Relaxed structures: Pnma PdSi(011) on P6322 CaTa4O11(11-22)

4 cells of PdSi(011) on 1 of CaTa4O11(11-22), with [100] along [1-100]; the film is strained by −2.2% and −4.1% in the plane and +3.6% along its normal. The learned potential PET-MAD placed the film on the substrate, for up to three pairs of terminations. DFT then relaxed up to 6 Å on each side of the interface, with the rest of the substrate held and the rest of the film rigid, and the same atoms of each slab alone.

The interface (14 Ca, 154 O, 64 Pd, 64 Si and 56 Ta atoms), relaxed in r2SCAN+rVV10:
352
Lattice="10.7429 0 0 0 13.7536 0 0 0 44.8" pbc="T T F"
O 1.354 1.031 6.521
O 7.32 13.141 6.84
O 8.826 1.736 6.856
O 5.139 10.612 7.105
O 3.227 12.827 7.244
O 5.122 1.21 7.365
O 9.055 8.022 7.425
O 1.49 8.092 7.422
O 7.33 5.806 7.466
Ta 7.04 0.978 7.61
Ta 10.585 1.361 7.616
Ta 3.074 0.932 7.687
O 2.989 5.794 7.686
O 2.819 2.9 7.797
O 0.25 5.638 7.945
O 5.281 7.679 8.065
Ca 7.094 11.257 8.148
O 0.14 3.105 8.152
Ta 3.862 11.229 8.193
Ca 8.859 4.389 8.273
Ta 1.777 4.476 8.251
Ta 10.69 7.622 8.32
Ta 7.31 7.327 8.409
Ta 3.432 7.548 8.521
O 9.596 0.206 8.793
O 1.378 0.691 8.913
O 7.338 2.586 8.946
O 3.276 9.472 8.866
O 7.034 0.01 9.319
O 5.152 11.955 9.339
O 9.007 6.62 9.387
O 7.633 9.244 9.383
O 3.659 0.59 9.548
O 2.318 11.788 9.602
O 1.676 7.339 9.71
O 10.397 9.062 9.691
O 8.572 11.583 10.014
O 2.071 4.477 10.068
O 3.973 6.731 10.19
O 6.654 6.693 10.177
Ta 1.975 13.405 10.521
Ta 8.901 13.414 10.489
Ta 5.391 13.583 10.508
O 8.425 4.359 10.564
Ta 7.199 2.918 10.848
Ta 8.869 9.728 10.76
Ca 1.681 9.761 10.788
O 5.661 4.18 10.88
O 0.043 13.267 10.935
O 5.59 1.633 11.027
Ca 3.633 2.924 11.082
O 0.015 6.174 11.107
O 8.432 1.395 11.238
Ta 1.911 6.179 11.306
Ta 8.872 6.163 11.307
Ta 5.401 6.021 11.482
O 3.985 12.923 11.629
O 6.663 12.865 11.672
O 2.117 1.191 11.754
O 8.706 8.04 11.785
O 10.426 10.578 11.86
O 3.581 5.234 12.072
O 1.801 12.141 12.128
O 2.318 7.756 12.269
O 7.69 10.309 12.327
O 7.162 5.976 12.491
O 8.952 12.853 12.491
O 5.079 7.572 12.633
O 3.346 10.081 12.779
O 7.397 3.165 12.856
O 1.33 5.248 12.983
O 9.413 5.248 12.983
Ta 0 12.079 13.075
O 3.053 2.936 13.309
Ta 3.439 11.968 13.294
Ta 7.303 11.968 13.294
O 0.293 0.16 13.692
Ta 1.79 1.456 13.682
Ca 8.952 1.456 13.682
O 0.293 2.753 13.672
O 5.371 4.888 13.695
Ta 3.581 8.333 13.682
Ca 7.162 8.333 13.682
O 5.371 11.778 13.669
Ta 3.439 4.699 14.07
Ta 7.303 4.699 14.07
O 3.053 13.73 14.055
Ta 0 4.588 14.289
O 1.33 11.419 14.381
O 9.413 11.419 14.381
O 7.397 13.501 14.508
O 3.346 6.586 14.585
O 5.079 9.095 14.731
O 8.952 3.814 14.873
O 7.162 10.691 14.873
O 7.69 6.357 15.037
O 2.318 8.911 15.095
O 1.79 4.577 15.259
O 3.581 11.454 15.259
O 10.45 6.174 15.401
O 8.717 8.682 15.547
O 2.026 1.767 15.624
O 4.041 3.849 15.751
O 6.702 3.849 15.751
Ta 5.371 10.68 15.843
O 8.425 1.538 16.077
Ta 1.932 10.569 16.062
Ta 8.811 10.569 16.062
Ca 3.581 0.058 16.45
Ta 7.162 0.058 16.45
O 5.664 1.354 16.44
Ca 1.79 6.935 16.45
Ta 8.952 6.935 16.45
O 0 10.38 16.437
O 0 3.49 16.463
O 5.664 12.515 16.46
Ta 1.932 3.3 16.838
Ta 8.811 3.3 16.838
O 8.425 12.332 16.823
Ta 5.371 3.189 17.057
O 4.041 10.02 17.148
O 6.702 10.02 17.148
O 2.026 12.103 17.276
O 8.717 5.187 17.352
O 10.45 7.696 17.499
O 3.581 2.415 17.641
O 1.79 9.292 17.641
O 2.318 4.959 17.805
O 7.69 7.512 17.863
O 7.162 3.179 18.027
O 8.952 10.056 18.027
O 5.079 4.775 18.169
O 3.346 7.284 18.315
O 7.397 0.368 18.392
O 1.33 2.451 18.519
O 9.413 2.451 18.519
Ta 0 9.281 18.611
O 3.053 0.139 18.845
Ta 3.439 9.171 18.829
Ta 7.303 9.171 18.829
O 5.371 2.091 19.231
Ta 3.581 5.536 19.218
Ca 7.162 5.536 19.218
O 5.371 8.981 19.205
O 0.293 11.117 19.228
Ta 1.79 12.413 19.218
Ca 8.952 12.413 19.218
O 0.293 13.709 19.208
Ta 3.439 1.902 19.606
Ta 7.303 1.902 19.606
O 3.053 10.933 19.591
Ta 0 1.791 19.825
O 1.33 8.622 19.916
O 9.413 8.622 19.916
O 7.397 10.704 20.044
O 3.346 3.789 20.12
O 5.079 6.298 20.267
O 8.952 1.017 20.409
O 7.162 7.894 20.409
O 7.691 3.554 20.604
O 2.314 6.131 20.599
O 1.798 1.766 20.797
O 3.579 8.652 20.817
O 10.405 3.423 20.907
O 2.177 12.756 21.111
O 8.683 5.878 21.15
O 6.726 1.037 21.298
O 4.077 1.089 21.313
Ta 5.346 7.88 21.356
Ta 1.908 7.763 21.63
Ta 8.872 7.759 21.635
O 8.405 12.492 21.624
Ca 1.723 4.172 21.835
O 10.683 0.826 21.937
O 0.02 7.73 21.878
O 5.569 12.305 21.948
Ta 8.987 4.139 22.021
O 5.65 9.717 22.012
Ta 7.159 10.961 22.009
Ca 3.55 10.94 22.084
Ta 8.734 0.513 22.336
Ta 1.872 0.412 22.373
O 8.443 9.525 22.407
Ta 5.323 0.314 22.549
O 4.142 7.121 22.709
O 6.791 7.34 22.71
O 8.647 2.417 22.901
O 2.205 9.152 22.974
O 10.489 4.829 23.076
O 1.818 6.417 23.117
O 3.54 4.362 23.282
O 2.095 2.143 23.4
O 0.977 12.913 23.407
O 3.571 13.518 23.433
O 7.081 0.331 23.537
O 7.728 4.746 23.62
O 9.105 7.122 23.623
O 5.167 2.062 23.756
O 7.267 11.394 23.872
O 9.328 13.465 24.098
Ta 3.534 6.044 24.269
Ta 7.265 6.464 24.294
Ta 3.583 2.736 24.418
Ta 0.251 6.152 24.464
O 3.182 10.985 24.564
Ca 7.213 2.746 24.684
O 5.456 6.14 24.741
Ca 9.223 9.303 24.675
O 0.403 10.645 24.736
O 0.504 8.023 24.914
Ta 1.948 9.502 24.935
Ta 0.016 12.51 25.029
Ta 7.391 12.855 25.157
O 5.513 13.002 25.163
O 1.846 5.49 25.268
O 3.19 7.839 25.284
Ta 3.547 12.746 25.498
O 4.069 4.13 25.713
O 9.856 5.235 25.731
O 7.741 7.698 25.745
O 8.992 11.522 25.66
O 1.657 13.099 25.721
O 7.829 0.953 25.812
O 3.304 1.347 25.781
Si 3.204 7.919 27.038
Si 9.336 4.626 27.224
Si 8.295 7.876 27.344
Si 8.455 1.026 27.351
Si 3.914 4.427 27.386
Si 4.058 11.27 27.407
Si 9.188 11.392 27.36
Si 3.17 1.158 27.467
Pd 2.107 9.914 27.693
Pd 10.268 13.4 27.966
Pd 7.555 3.181 28.051
Pd 4.839 6.535 28.103
Pd 10.179 2.51 28.222
Pd 10.117 9.366 28.195
Pd 7.454 9.978 28.199
Pd 4.858 13.474 28.244
Pd 2.153 3.158 28.331
Pd 2.209 5.964 28.289
Pd 10.194 6.644 28.296
Pd 7.535 12.75 28.341
Pd 7.583 5.89 28.419
Pd 4.757 9.283 28.442
Pd 2.268 12.745 28.437
Pd 4.821 2.501 28.547
Si 1.171 1.058 29.118
Si 6.65 1.117 29.145
Si 0.39 4.569 29.125
Si 1.253 8.037 29.079
Si 0.483 11.325 29.081
Si 5.8 4.552 29.183
Si 6.552 7.919 29.217
Si 5.749 11.374 29.228
Si 8.506 2.61 30.245
Si 3.025 9.453 30.198
Si 9.307 12.903 30.22
Si 3.853 6.046 30.272
Si 8.485 9.456 30.292
Si 3.877 12.87 30.339
Si 3.084 2.56 30.419
Si 9.254 6.025 30.358
Pd 4.899 1.181 31.145
Pd 10.259 1.212 31.082
Pd 2.105 4.65 31.109
Pd 7.481 4.642 31.116
Pd 4.853 8.083 31.107
Pd 10.256 8.087 31.073
Pd 2.089 11.503 31.136
Pd 7.491 11.527 31.083
Pd 7.585 0.594 31.432
Pd 4.81 4.022 31.442
Pd 10.173 10.907 31.425
Pd 2.18 0.561 31.461
Pd 10.174 4.03 31.455
Pd 2.178 7.473 31.491
Pd 7.547 7.471 31.49
Pd 4.788 10.892 31.492
Si 1.197 2.631 32.332
Si 6.592 2.633 32.321
Si 0.409 6.088 32.325
Si 5.763 6.08 32.322
Si 1.204 9.524 32.319
Si 6.581 9.53 32.329
Si 5.804 12.948 32.325
Si 0.38 12.957 32.316
Si 3.915 0.805 33.355
Si 9.286 0.805 33.355
Si 3.075 4.245 33.356
Si 8.446 4.245 33.356
Si 3.915 7.682 33.355
Si 9.286 7.682 33.355
Si 3.075 11.122 33.356
Si 8.446 11.122 33.356
Pd 4.865 2.871 34.179
Pd 10.236 2.871 34.179
Pd 2.125 6.31 34.181
Pd 7.496 6.31 34.181
Pd 4.865 9.748 34.179
Pd 10.236 9.748 34.179
Pd 2.125 13.187 34.181
Pd 7.496 13.187 34.181
Pd 2.19 2.246 34.556
Pd 7.561 2.246 34.556
Pd 4.801 5.684 34.558
Pd 10.172 5.684 34.558
Pd 2.19 9.123 34.556
Pd 7.561 9.123 34.556
Pd 4.801 12.561 34.558
Pd 10.172 12.561 34.558
Si 0.402 0.876 35.394
Si 5.773 0.876 35.394
Si 1.215 4.314 35.391
Si 6.587 4.314 35.391
Si 0.402 7.753 35.394
Si 5.773 7.753 35.394
Si 1.215 11.19 35.391
Si 6.587 11.19 35.391
Si 3.903 2.388 36.479
Si 9.274 2.388 36.479
Si 3.089 5.83 36.48
Si 8.46 5.83 36.48
Si 3.903 9.265 36.479
Si 9.274 9.265 36.479
Si 3.089 12.707 36.48
Si 8.46 12.707 36.48
Pd 2.09 1.006 37.204
Pd 7.461 1.006 37.204
Pd 4.899 4.445 37.206
Pd 10.271 4.445 37.206
Pd 2.09 7.883 37.204
Pd 7.461 7.883 37.204
Pd 4.899 11.322 37.206
Pd 10.271 11.322 37.206
Pd 4.828 0.33 37.523
Pd 10.199 0.33 37.523
Pd 2.165 3.771 37.513
Pd 7.536 3.771 37.513
Pd 4.828 7.207 37.523
Pd 10.199 7.207 37.523
Pd 2.165 10.647 37.513
Pd 7.536 10.647 37.513
Si 0.321 2.428 38.318
Si 5.693 2.428 38.318
Si 1.303 5.863 38.322
Si 6.675 5.863 38.322
Si 0.321 9.305 38.318
Si 5.693 9.305 38.318
Si 1.303 12.74 38.322
Si 6.675 12.74 38.322

The slab of P6322 CaTa4O11(11-22) alone (14 Ca, 154 O and 56 Ta atoms), relaxed in r2SCAN+rVV10:
224
Lattice="10.7429 0 0 0 13.7536 0 0 0 33.6" pbc="T T F"
O 1.354 1.031 6.874
O 8.826 1.736 7.209
O 7.32 13.141 7.193
O 5.139 10.612 7.458
O 3.227 12.827 7.597
O 5.122 1.21 7.718
O 7.33 5.806 7.819
O 9.055 8.022 7.778
O 1.49 8.092 7.775
Ta 3.074 0.932 8.04
Ta 7.04 0.978 7.963
Ta 10.585 1.361 7.969
O 2.989 5.794 8.039
O 2.819 2.9 8.15
O 0.25 5.638 8.298
O 5.281 7.679 8.418
O 0.14 3.105 8.505
Ta 3.862 11.229 8.546
Ca 7.094 11.257 8.501
Ca 8.859 4.389 8.626
Ta 1.777 4.476 8.604
Ta 10.69 7.622 8.673
Ta 7.31 7.327 8.762
Ta 3.432 7.548 8.874
O 9.596 0.206 9.146
O 3.276 9.472 9.219
O 1.378 0.691 9.266
O 7.338 2.586 9.299
O 7.034 0.01 9.672
O 9.007 6.62 9.741
O 7.633 9.244 9.736
O 5.152 11.955 9.692
O 3.659 0.59 9.901
O 10.397 9.062 10.044
O 2.318 11.788 9.955
O 1.676 7.339 10.063
O 2.071 4.477 10.421
O 8.572 11.583 10.368
O 3.973 6.731 10.543
O 6.654 6.693 10.53
Ta 8.901 13.414 10.842
O 8.425 4.359 10.917
Ta 1.975 13.405 10.874
Ta 5.391 13.583 10.861
Ta 8.869 9.728 11.113
Ca 1.681 9.761 11.142
Ta 7.199 2.918 11.201
O 5.661 4.18 11.233
O 0.043 13.267 11.288
O 5.59 1.633 11.38
Ca 3.633 2.924 11.435
O 0.015 6.174 11.46
O 8.432 1.395 11.591
Ta 1.911 6.179 11.659
Ta 8.872 6.163 11.66
Ta 5.401 6.021 11.835
O 3.985 12.923 11.982
O 6.663 12.865 12.025
O 2.117 1.191 12.107
O 8.706 8.04 12.138
O 10.426 10.578 12.213
O 3.581 5.234 12.425
O 1.801 12.141 12.481
O 2.318 7.756 12.622
O 7.69 10.309 12.68
O 7.162 5.976 12.844
O 8.952 12.853 12.844
O 5.079 7.572 12.986
O 3.346 10.081 13.133
O 7.397 3.165 13.209
O 1.33 5.248 13.336
O 9.413 5.248 13.336
Ta 0 12.079 13.428
Ta 3.439 11.968 13.647
Ta 7.303 11.968 13.647
O 3.053 2.936 13.662
O 0.293 0.16 14.045
Ta 1.79 1.456 14.035
Ca 8.952 1.456 14.035
O 0.293 2.753 14.025
O 5.371 4.888 14.048
Ta 3.581 8.333 14.035
Ca 7.162 8.333 14.035
O 5.371 11.778 14.022
Ta 3.439 4.699 14.423
Ta 7.303 4.699 14.423
O 3.053 13.73 14.408
Ta 0 4.588 14.642
O 1.33 11.419 14.734
O 9.413 11.419 14.734
O 3.346 6.586 14.938
O 7.397 13.501 14.861
O 5.079 9.095 15.084
O 8.952 3.814 15.226
O 7.162 10.691 15.226
O 7.69 6.357 15.39
O 2.318 8.911 15.448
O 1.79 4.577 15.612
O 3.581 11.454 15.612
O 10.45 6.174 15.754
O 8.717 8.682 15.9
O 2.026 1.767 15.977
O 4.041 3.849 16.104
O 6.702 3.849 16.104
Ta 5.371 10.68 16.196
O 8.425 1.538 16.43
Ta 1.932 10.569 16.415
Ta 8.811 10.569 16.415
Ca 3.581 0.058 16.803
Ta 7.162 0.058 16.803
O 5.664 1.354 16.793
O 0 3.49 16.816
Ca 1.79 6.935 16.803
Ta 8.952 6.935 16.803
O 0 10.38 16.79
O 5.664 12.515 16.813
Ta 1.932 3.3 17.191
Ta 8.811 3.3 17.191
O 8.425 12.332 17.176
Ta 5.371 3.189 17.41
O 4.041 10.02 17.502
O 6.702 10.02 17.502
O 2.026 12.103 17.629
O 8.717 5.187 17.706
O 10.45 7.696 17.852
O 3.581 2.415 17.994
O 1.79 9.292 17.994
O 2.318 4.959 18.158
O 7.69 7.512 18.216
O 7.162 3.179 18.38
O 8.952 10.056 18.38
O 5.079 4.775 18.522
O 7.397 0.368 18.745
O 3.346 7.284 18.668
O 1.33 2.451 18.872
O 9.413 2.451 18.872
Ta 0 9.281 18.964
O 3.053 0.139 19.198
Ta 3.439 9.171 19.183
Ta 7.303 9.171 19.183
O 5.371 2.091 19.584
Ta 3.581 5.536 19.571
Ca 7.162 5.536 19.571
O 5.371 8.981 19.558
O 0.293 11.117 19.581
Ta 1.79 12.413 19.571
Ca 8.952 12.413 19.571
O 0.293 13.709 19.561
O 3.053 10.933 19.944
Ta 3.439 1.902 19.959
Ta 7.303 1.902 19.959
Ta 0 1.791 20.178
O 1.33 8.622 20.27
O 9.413 8.622 20.27
O 7.397 10.704 20.397
O 3.346 3.789 20.473
O 5.079 6.298 20.62
O 8.952 1.017 20.762
O 7.162 7.894 20.762
O 7.655 3.508 20.985
O 2.254 6.063 20.955
O 1.8 1.741 21.133
O 3.576 8.628 21.177
O 10.403 3.286 21.404
O 8.7 5.817 21.475
O 2.104 12.679 21.505
O 3.979 0.947 21.632
O 6.667 0.973 21.58
Ta 5.399 7.848 21.762
Ta 1.913 7.657 21.928
Ta 8.871 7.703 21.943
O 8.43 12.469 22.025
O 0.013 7.646 22.145
Ca 3.617 10.941 22.185
O 5.591 12.235 22.223
O 0.038 0.609 22.319
Ca 1.675 4.093 22.449
O 5.658 9.683 22.377
Ta 7.19 10.95 22.394
Ta 8.858 4.133 22.501
Ta 1.974 0.466 22.73
O 8.43 9.507 22.682
Ta 5.39 0.285 22.754
Ta 8.896 0.453 22.758
O 3.947 7.122 23.031
O 6.654 7.184 23.068
O 2.044 9.363 23.167
O 8.578 2.276 23.267
O 1.675 6.5 23.537
O 10.381 4.789 23.585
O 2.319 2.072 23.661
O 3.654 13.271 23.695
O 7.024 0.113 23.944
O 5.145 1.928 23.902
O 7.618 4.624 23.875
O 8.998 7.25 23.869
O 7.334 11.284 24.298
O 1.382 13.185 24.348
O 3.271 4.394 24.392
O 9.574 13.635 24.456
Ta 3.416 6.322 24.721
Ta 7.294 6.544 24.839
Ta 10.675 6.244 24.932
Ta 1.77 9.39 24.984
Ca 8.851 9.475 24.985
Ta 3.854 2.637 25.062
Ca 7.082 2.593 25.119
O 0.14 10.768 25.053
O 5.275 6.191 25.167
O 0.24 8.226 25.302
O 2.821 10.957 25.412
O 2.988 8.072 25.54
Ta 10.6 12.502 25.628
Ta 3.084 12.93 25.566
Ta 7.06 12.885 25.643
O 1.475 5.778 25.837
O 9.044 5.854 25.833
O 7.31 8.06 25.784
O 5.131 12.66 25.874
O 3.22 1.036 26.001
O 5.127 3.239 26.164
O 7.322 0.717 26.427
O 8.842 12.126 26.398
O 1.381 12.801 26.73

The strained slab of Pnma PdSi(011) alone (64 Pd and 64 Si atoms), relaxed in r2SCAN+rVV10:
128
Lattice="10.7429 0 0 0 13.7536 0 0 0 24" pbc="T T F"
Si 3.023 0.985 6.432
Si 8.394 0.985 6.432
Si 3.977 4.423 6.432
Si 9.349 4.423 6.432
Si 3.023 7.862 6.432
Si 8.394 7.862 6.432
Si 3.977 11.3 6.432
Si 9.349 11.3 6.432
Pd 2.146 3.068 7.298
Pd 7.517 3.068 7.298
Pd 4.854 6.507 7.298
Pd 10.226 6.507 7.298
Pd 2.146 9.945 7.299
Pd 7.517 9.945 7.299
Pd 4.854 13.384 7.298
Pd 10.226 13.384 7.298
Pd 4.779 2.385 7.567
Pd 10.15 2.385 7.567
Pd 2.221 5.824 7.566
Pd 7.593 5.824 7.566
Pd 4.779 9.262 7.567
Pd 10.15 9.262 7.567
Pd 2.221 12.701 7.566
Pd 7.593 12.701 7.566
Si 1.221 1.009 8.31
Si 6.593 1.008 8.31
Si 0.407 4.447 8.309
Si 5.779 4.447 8.309
Si 1.221 7.885 8.31
Si 6.593 7.885 8.31
Si 0.407 11.324 8.309
Si 5.779 11.324 8.309
Si 3.12 2.511 9.408
Si 8.492 2.511 9.408
Si 3.879 5.95 9.407
Si 9.251 5.95 9.407
Si 3.12 9.388 9.408
Si 8.492 9.388 9.408
Si 3.879 12.827 9.407
Si 9.251 12.827 9.407
Pd 4.884 1.126 10.276
Pd 10.255 1.126 10.276
Pd 2.116 4.565 10.275
Pd 7.487 4.564 10.275
Pd 4.884 8.003 10.276
Pd 10.255 8.003 10.276
Pd 2.116 11.441 10.275
Pd 7.487 11.441 10.275
Pd 2.192 0.517 10.625
Pd 7.564 0.517 10.625
Pd 4.808 3.956 10.624
Pd 10.179 3.956 10.624
Pd 2.192 7.394 10.625
Pd 7.564 7.394 10.625
Pd 4.808 10.833 10.624
Pd 10.179 10.833 10.624
Si 1.219 2.57 11.464
Si 6.591 2.57 11.464
Si 0.409 6.009 11.465
Si 5.78 6.009 11.465
Si 1.219 9.447 11.464
Si 6.591 9.447 11.464
Si 0.409 12.886 11.465
Si 5.78 12.886 11.465
Si 3.92 0.704 12.502
Si 9.291 0.704 12.502
Si 3.08 4.145 12.502
Si 8.451 4.145 12.502
Si 3.92 7.581 12.502
Si 9.291 7.581 12.502
Si 3.08 11.021 12.502
Si 8.451 11.021 12.502
Pd 4.87 2.77 13.326
Pd 10.241 2.77 13.326
Pd 2.13 6.209 13.327
Pd 7.501 6.209 13.327
Pd 4.87 9.647 13.326
Pd 10.241 9.647 13.326
Pd 2.13 13.086 13.327
Pd 7.501 13.086 13.327
Pd 2.195 2.145 13.703
Pd 7.566 2.145 13.703
Pd 4.806 5.583 13.705
Pd 10.177 5.583 13.705
Pd 2.195 9.022 13.703
Pd 7.566 9.022 13.703
Pd 4.806 12.46 13.705
Pd 10.177 12.46 13.705
Si 0.407 0.775 14.541
Si 5.778 0.775 14.541
Si 1.22 4.213 14.537
Si 6.591 4.213 14.537
Si 0.407 7.652 14.541
Si 5.778 7.652 14.541
Si 1.22 11.09 14.537
Si 6.591 11.09 14.537
Si 3.908 2.288 15.625
Si 9.279 2.288 15.625
Si 3.094 5.73 15.626
Si 8.466 5.73 15.626
Si 3.908 9.164 15.625
Si 9.279 9.164 15.625
Si 3.094 12.607 15.626
Si 8.466 12.607 15.626
Pd 2.095 0.906 16.351
Pd 7.466 0.906 16.351
Pd 4.904 4.344 16.352
Pd 10.275 4.344 16.352
Pd 2.095 7.783 16.351
Pd 7.466 7.783 16.351
Pd 4.904 11.221 16.352
Pd 10.275 11.221 16.352
Pd 4.833 0.23 16.67
Pd 10.204 0.23 16.67
Pd 2.17 3.67 16.66
Pd 7.541 3.67 16.66
Pd 4.833 7.106 16.67
Pd 10.204 7.106 16.67
Pd 2.17 10.547 16.66
Pd 7.541 10.547 16.66
Si 0.326 2.328 17.465
Si 5.698 2.328 17.465
Si 1.308 5.763 17.468
Si 6.679 5.763 17.468
Si 0.326 9.204 17.465
Si 5.698 9.204 17.465
Si 1.308 12.639 17.468
Si 6.679 12.639 17.468
